Relaxed surfaces of La22ThSrOTe47 (P1)

Miller indices refer to the conventional cell with roughly a = 16.6 Å, b = 16.6 Å, c = 9.2 Å, alpha = 90.6°, beta = 90.6°, gamma = 67.3°. A slab's termination, or an adsorbate's site, needn't be the most stable one. Unless it was free, the lattice is the bulk crystal's, which may come from another functional.

A (001) slab (22 La, 1 O, 1 Sr, 47 Te and 1 Th atoms), relaxed in RPBE with the first 45 atoms held:
72
Lattice="16.7516 0 0 6.3898 15.4822 0 0 0 22.9116" pbc="T T F"
Te 6.962 1.841 6.788
Te 10.842 4.403 6.813
Te 4.429 5.725 6.792
Te 14.683 6.973 6.81
Te 8.292 8.326 6.804
Te 18.552 9.592 6.785
Te 12.125 10.902 6.801
Te 5.693 12.196 6.831
Te 16.013 13.497 6.789
Te 13.507 0.588 6.859
Te 17.316 3.113 6.884
Te 9.464 14.763 6.85
La 10.384 1.248 7.827
La 3.694 2.421 7.765
La 14.177 3.823 7.838
La 7.536 4.99 7.777
La 18.075 6.474 7.794
La 11.387 7.559 7.798
La 5.186 9.048 7.807
La 15.224 10.136 7.781
La 8.987 11.583 7.816
La 19.099 12.718 7.808
La 12.903 14.168 7.768
La 23.001 15.343 7.871
Te 11.024 12.956 10.235
Te 8.495 0.055 10.283
Te 4.968 0.49 10.258
Te 12.371 2.623 10.339
Te 8.822 3.051 10.302
Te 5.499 3.639 10.271
Te 2.609 4.483 10.269
Te 16.202 5.254 10.266
Te 12.695 5.602 10.329
Te 9.354 6.221 10.297
Te 6.458 7.06 10.291
Te 3.367 7.846 10.262
Te 16.566 8.287 10.292
Te 13.181 8.802 10.29
Te 10.265 9.628 10.326
Te 20.445 10.838 10.313
Te 17.033 11.375 10.28
Te 14.167 12.211 10.289
Te 20.916 13.955 10.287
Te 7.196 10.429 10.358
Te 18.05 14.764 10.354
Te 1.609 1.058 10.488
Te 15.492 1.842 10.507
Te 7.486 13.387 10.472
Th 17.427 3.469 12.659
La 6.984 1.819 12.803
La 10.698 4.356 12.787
La 4.517 5.839 12.791
La 14.628 7.02 12.805
La 8.293 8.348 12.842
La 12.158 10.852 12.816
La 15.978 13.509 12.831
La 9.772 14.589 12.787
Sr 18.517 9.555 13.025
La 13.774 0.184 13.093
La 5.389 12.385 13.055
O 21.888 14.475 13.559
Te 10.099 1.254 13.833
Te 3.524 2.403 13.794
Te 7.573 4.994 13.795
Te 18.023 6.26 13.846
Te 11.436 7.525 13.811
Te 12.811 14.126 13.824
Te 14.521 3.708 13.886
Te 5.215 8.856 13.895
Te 15.131 10.146 13.857
Te 9.028 11.593 13.875
Te 18.912 12.751 14.014

A (001) slab with N added as an adsorbate (22 La, 1 N, 1 O, 1 Sr, 47 Te and 1 Th atoms), relaxed in RPBE with the first 45 atoms held:
73
Lattice="6.3898 15.4822 0 -16.7516 0 0 0 0 22.9116" pbc="T T F"
Te -9.789 1.841 6.788
Te -5.909 4.403 6.813
Te -12.322 5.725 6.792
Te -2.069 6.973 6.81
Te -8.459 8.326 6.804
Te 1.8 9.592 6.785
Te -4.627 10.902 6.801
Te -11.059 12.196 6.831
Te -0.739 13.497 6.789
Te -3.245 0.588 6.859
Te 0.564 3.113 6.884
Te -7.288 14.763 6.85
La -6.367 1.248 7.827
La -13.057 2.421 7.765
La -2.575 3.823 7.838
La -9.216 4.99 7.777
La 1.323 6.474 7.794
La -5.365 7.559 7.798
La -11.566 9.048 7.807
La -1.528 10.136 7.781
La -7.764 11.583 7.816
La 2.348 12.718 7.808
La -3.848 14.168 7.768
La 6.249 15.343 7.871
Te -5.728 12.956 10.235
Te -8.257 0.055 10.283
Te -11.784 0.49 10.258
Te -4.381 2.623 10.339
Te -7.929 3.051 10.302
Te -11.252 3.639 10.271
Te -14.143 4.483 10.269
Te -0.55 5.254 10.266
Te -4.057 5.602 10.329
Te -7.398 6.221 10.297
Te -10.294 7.06 10.291
Te -13.385 7.846 10.262
Te -0.186 8.287 10.292
Te -3.571 8.802 10.29
Te -6.486 9.628 10.326
Te 3.693 10.838 10.313
Te 0.281 11.375 10.28
Te -2.585 12.211 10.289
Te 4.164 13.955 10.287
Te -9.555 10.429 10.358
Te 1.298 14.764 10.354
Te -15.082 1.108 10.362
Te -1.264 1.888 10.387
Te -9.214 13.409 10.376
La -9.853 1.744 12.898
Th 0.589 3.321 12.888
La -5.991 4.326 12.891
La -12.302 5.749 12.888
La -2.099 7.038 12.891
La -8.422 8.291 12.939
La -4.619 11.03 12.899
La -0.663 13.579 12.947
La -11.158 11.953 13.013
Sr 1.763 9.611 13.165
La -1.872 0.33 13.41
La -8.679 15.116 13.448
N 0.177 1.325 13.596
O -10.719 14.084 13.63
Te -9.169 5.022 13.802
Te -5.308 7.538 13.826
Te -3.73 14.063 13.832
Te -6.797 1.318 13.877
Te -13.095 2.612 13.879
Te -2.515 3.89 13.86
Te 1.209 6.338 13.905
Te -1.603 10.203 13.864
Te -7.85 11.42 13.927
Te -11.552 8.772 13.953
Te 2.492 12.861 13.99
